Relaxed structures: P-3m1 MgCl2(0001) on Fd-3m Ge(111)

9 cells of MgCl2(0001) on 7 of Ge(111), with [1-210] along [2-31]; the film is strained by −2.4% and −2.4% in the plane and +3.0% along its normal. The learned potential PET-MAD placed the film on the substrate, for up to three pairs of terminations. DFT then relaxed up to 6 Å on each side of the interface, with the rest of the substrate held and the rest of the film rigid, and the same atoms of each slab alone.

The interface (72 Cl, 98 Ge, 7 H and 36 Mg atoms), relaxed in r2SCAN+rVV10:
213
Lattice="-2.0004 10.3944 0 -8.0016 -6.9296 0 0 0 60.48" pbc="T T F"
H -7.991 -2.309 7.261
H -3.99 -2.309 7.261
H -5.991 1.156 7.261
H -1.99 1.156 7.261
H -7.991 4.621 7.261
H -3.99 4.621 7.261
H -1.99 8.085 7.261
Ge -7.993 -2.308 8.802
Ge -3.992 -2.308 8.802
Ge -5.992 1.157 8.802
Ge -1.992 1.157 8.802
Ge -7.993 4.622 8.802
Ge -3.992 4.622 8.802
Ge -1.992 8.086 8.802
Ge -7.994 -4.618 9.582
Ge -5.993 -1.153 9.582
Ge -1.992 -1.153 9.582
Ge -7.994 2.312 9.582
Ge -3.993 2.312 9.582
Ge -5.993 5.776 9.582
Ge -1.992 5.776 9.582
Ge -7.994 -4.619 12.027
Ge -5.994 -1.154 12.027
Ge -1.993 -1.154 12.027
Ge -7.994 2.31 12.027
Ge -3.993 2.31 12.027
Ge -5.994 5.775 12.027
Ge -1.993 5.775 12.027
Ge -5.994 -3.464 12.849
Ge -7.995 0 12.849
Ge -3.994 0 12.849
Ge -9.995 3.465 12.849
Ge -5.994 3.465 12.849
Ge -1.994 3.465 12.849
Ge -3.994 6.93 12.849
Ge -6.001 -3.465 15.298
Ge -8.002 0 15.298
Ge -4.001 0 15.298
Ge 0 0 15.298
Ge -6.001 3.465 15.298
Ge -2 3.465 15.298
Ge -4.001 6.93 15.298
Ge -8.002 -2.31 16.114
Ge -4.001 -2.31 16.114
Ge -6.001 1.155 16.114
Ge -2 1.155 16.114
Ge -8.002 4.62 16.114
Ge -4.001 4.62 16.114
Ge -2 8.084 16.114
Ge -8.002 -2.31 18.564
Ge -4.001 -2.31 18.564
Ge -6.001 1.155 18.564
Ge -2 1.155 18.564
Ge -8.002 4.62 18.564
Ge -4.001 4.62 18.564
Ge -2 8.084 18.564
Ge -8.002 -4.62 19.381
Ge -6.001 -1.155 19.381
Ge -2 -1.155 19.381
Ge -8.002 2.31 19.381
Ge -4.001 2.31 19.381
Ge -6.001 5.775 19.381
Ge -2 5.775 19.381
Ge -8.002 -4.62 21.831
Ge -6.001 -1.155 21.831
Ge -2 -1.155 21.831
Ge -8.002 2.31 21.831
Ge -4.001 2.31 21.831
Ge -6.001 5.775 21.831
Ge -2 5.775 21.831
Ge -6.001 -3.465 22.648
Ge -8.002 0 22.648
Ge -4.001 0 22.648
Ge 0 0 22.648
Ge -6.001 3.465 22.648
Ge -2 3.465 22.648
Ge -4.001 6.93 22.648
Ge -6.001 -3.45 25.103
Ge -8.023 -0.007 25.095
Ge -3.977 0.005 25.098
Ge -0.023 0.015 25.112
Ge -6.002 3.482 25.101
Ge -1.989 3.477 25.107
Ge -3.98 6.953 25.119
Ge -6.003 1.145 25.831
Ge -7.981 -2.3 25.946
Ge -4.002 -2.307 25.922
Ge -8.005 4.625 25.907
Ge -3.998 4.623 25.917
Ge -2.017 1.182 25.964
Ge -1.968 8.112 25.962
Ge -5.999 1.121 28.338
Ge -8.159 -2.426 28.414
Ge -3.846 -2.248 28.425
Ge -8.156 4.704 28.413
Ge -3.852 4.69 28.427
Ge -2.151 7.975 28.445
Ge -1.835 1.04 28.45
Ge -6.045 -1.282 28.726
Ge -8.093 2.292 28.683
Ge -3.893 2.284 28.703
Ge -6 5.742 28.763
Ge -8.035 -4.604 29.598
Ge -1.95 -1.155 29.595
Ge -1.94 5.774 29.578
Cl -6.083 -4.196 32.644
Cl -6.775 -0.748 32.599
Cl -4.085 1.566 32.589
Cl -7.439 2.736 32.601
Cl -4.753 5.045 32.613
Cl -3.457 -1.906 32.668
Cl -0.754 0.415 32.669
Cl -1.427 3.876 32.655
Cl -2.103 7.383 32.675
Mg -8.094 -4.588 34.047
Mg -8.773 -1.117 34.031
Mg -2.762 0.027 34.039
Mg -6.098 1.185 33.986
Mg -3.426 3.496 34.024
Mg -6.754 4.657 34.023
Mg -5.438 -2.281 34.057
Mg -9.432 2.352 34.071
Mg -4.1 6.966 34.056
Cl -7.435 -2.654 35.443
Cl -4.778 -0.335 35.424
Cl -8.075 0.804 35.428
Cl -2.107 1.955 35.44
Cl -5.43 3.101 35.405
Cl -8.745 4.273 35.447
Cl -2.768 5.418 35.443
Cl -6.096 6.565 35.455
Cl -3.441 8.892 35.468
Cl -6.099 -4.202 38.554
Cl -3.432 -1.892 38.554
Cl -6.766 -0.737 38.554
Cl -0.764 0.418 38.554
Cl -4.098 1.573 38.554
Cl -7.432 2.728 38.554
Cl -1.431 3.883 38.554
Cl -4.765 5.037 38.554
Cl -2.098 7.347 38.554
Mg -8.099 -4.587 39.954
Mg -5.431 -2.277 39.954
Mg -8.765 -1.122 39.954
Mg -2.764 0.032 39.954
Mg -6.098 1.187 39.954
Mg -9.432 2.342 39.954
Mg -3.431 3.497 39.954
Mg -6.765 4.652 39.954
Mg -4.098 6.962 39.954
Cl -7.431 -2.663 41.354
Cl -4.764 -0.353 41.354
Cl -8.098 0.802 41.354
Cl -2.097 1.957 41.354
Cl -5.431 3.112 41.354
Cl -8.765 4.267 41.354
Cl -2.764 5.422 41.354
Cl -6.098 6.577 41.354
Cl -3.43 8.887 41.354
Cl -6.099 -4.202 44.572
Cl -3.432 -1.892 44.572
Cl -6.766 -0.737 44.572
Cl -0.764 0.418 44.572
Cl -4.098 1.573 44.572
Cl -7.432 2.728 44.572
Cl -1.431 3.883 44.572
Cl -4.765 5.037 44.572
Cl -2.098 7.347 44.572
Mg -8.099 -4.587 45.972
Mg -5.431 -2.277 45.972
Mg -8.765 -1.122 45.972
Mg -2.764 0.032 45.972
Mg -6.098 1.187 45.972
Mg -9.432 2.342 45.972
Mg -3.431 3.497 45.972
Mg -6.765 4.652 45.972
Mg -4.098 6.962 45.972
Cl -7.431 -2.663 47.372
Cl -4.764 -0.353 47.372
Cl -8.098 0.802 47.372
Cl -2.097 1.957 47.372
Cl -5.431 3.112 47.372
Cl -8.765 4.267 47.372
Cl -2.764 5.422 47.372
Cl -6.098 6.577 47.372
Cl -3.43 8.887 47.372
Cl -6.1 -4.201 50.48
Cl -3.433 -1.891 50.48
Cl -6.767 -0.736 50.48
Cl -0.765 0.419 50.48
Cl -4.099 1.574 50.48
Cl -7.433 2.729 50.48
Cl -1.432 3.884 50.48
Cl -4.766 5.039 50.48
Cl -2.099 7.349 50.48
Mg -8.101 -4.588 51.877
Mg -5.434 -2.278 51.877
Mg -8.768 -1.123 51.877
Mg -2.766 0.032 51.877
Mg -6.1 1.187 51.877
Mg -9.434 2.342 51.877
Mg -3.433 3.497 51.877
Mg -6.767 4.652 51.877
Mg -4.1 6.962 51.877
Cl -7.431 -2.663 53.284
Cl -4.764 -0.353 53.284
Cl -8.098 0.802 53.284
Cl -2.097 1.957 53.284
Cl -5.431 3.112 53.284
Cl -8.765 4.267 53.284
Cl -2.764 5.421 53.284
Cl -6.098 6.576 53.284
Cl -3.43 8.886 53.284

The strained slab of P-3m1 MgCl2(0001) alone (72 Cl and 36 Mg atoms), relaxed in r2SCAN+rVV10:
108
Lattice="-2.0004 10.3944 0 -8.0016 -6.9296 0 0 0 34.56" pbc="T T F"
Cl -6.11 -4.212 6.954
Cl -3.443 -1.902 6.954
Cl -6.777 -0.747 6.954
Cl -0.776 0.408 6.954
Cl -4.11 1.563 6.954
Cl -7.444 2.717 6.954
Cl -1.442 3.872 6.954
Cl -4.777 5.027 6.954
Cl -2.109 7.337 6.954
Mg -8.112 -4.595 8.361
Mg -5.445 -2.285 8.361
Mg -8.779 -1.13 8.361
Mg -2.778 0.025 8.361
Mg -6.112 1.18 8.361
Mg -9.446 2.335 8.361
Mg -3.444 3.49 8.361
Mg -6.778 4.645 8.361
Mg -4.111 6.954 8.361
Cl -7.444 -2.671 9.759
Cl -4.776 -0.361 9.759
Cl -8.11 0.794 9.759
Cl -2.109 1.949 9.759
Cl -5.443 3.104 9.759
Cl -8.777 4.259 9.759
Cl -2.776 5.414 9.759
Cl -6.11 6.569 9.759
Cl -3.443 8.879 9.759
Cl -6.105 -4.208 12.876
Cl -3.438 -1.899 12.876
Cl -6.771 -0.744 12.876
Cl -0.77 0.411 12.876
Cl -4.104 1.566 12.876
Cl -7.438 2.721 12.876
Cl -1.437 3.876 12.876
Cl -4.771 5.031 12.876
Cl -2.104 7.341 12.876
Mg -8.105 -4.594 14.276
Mg -5.437 -2.284 14.276
Mg -8.771 -1.129 14.276
Mg -2.77 0.026 14.276
Mg -6.104 1.181 14.276
Mg -9.438 2.336 14.276
Mg -3.437 3.491 14.276
Mg -6.771 4.646 14.276
Mg -4.104 6.956 14.276
Cl -7.437 -2.669 15.676
Cl -4.77 -0.359 15.676
Cl -8.104 0.796 15.676
Cl -2.103 1.951 15.676
Cl -5.437 3.106 15.676
Cl -8.771 4.26 15.676
Cl -2.77 5.415 15.676
Cl -6.104 6.57 15.676
Cl -3.436 8.88 15.676
Cl -6.105 -4.208 18.893
Cl -3.438 -1.899 18.893
Cl -6.771 -0.744 18.893
Cl -0.77 0.411 18.893
Cl -4.104 1.566 18.893
Cl -7.438 2.721 18.893
Cl -1.437 3.876 18.893
Cl -4.771 5.031 18.893
Cl -2.104 7.341 18.893
Mg -8.105 -4.594 20.294
Mg -5.437 -2.284 20.294
Mg -8.771 -1.129 20.294
Mg -2.77 0.026 20.294
Mg -6.104 1.181 20.294
Mg -9.438 2.336 20.294
Mg -3.437 3.491 20.294
Mg -6.771 4.646 20.294
Mg -4.104 6.956 20.294
Cl -7.437 -2.669 21.694
Cl -4.77 -0.359 21.694
Cl -8.104 0.796 21.694
Cl -2.103 1.951 21.694
Cl -5.437 3.106 21.694
Cl -8.771 4.26 21.694
Cl -2.77 5.415 21.694
Cl -6.104 6.57 21.694
Cl -3.436 8.88 21.694
Cl -6.106 -4.207 24.802
Cl -3.439 -1.897 24.802
Cl -6.773 -0.742 24.802
Cl -0.771 0.413 24.802
Cl -4.105 1.567 24.802
Cl -7.439 2.722 24.802
Cl -1.438 3.877 24.802
Cl -4.772 5.032 24.802
Cl -2.105 7.342 24.802
Mg -8.107 -4.594 26.199
Mg -5.439 -2.284 26.199
Mg -8.774 -1.129 26.199
Mg -2.772 0.026 26.199
Mg -6.106 1.181 26.199
Mg -9.44 2.336 26.199
Mg -3.439 3.49 26.199
Mg -6.773 4.645 26.199
Mg -4.106 6.955 26.199
Cl -7.437 -2.669 27.606
Cl -4.77 -0.36 27.606
Cl -8.104 0.795 27.606
Cl -2.103 1.95 27.606
Cl -5.437 3.105 27.606
Cl -8.771 4.26 27.606
Cl -2.77 5.415 27.606
Cl -6.104 6.57 27.606
Cl -3.437 8.88 27.606
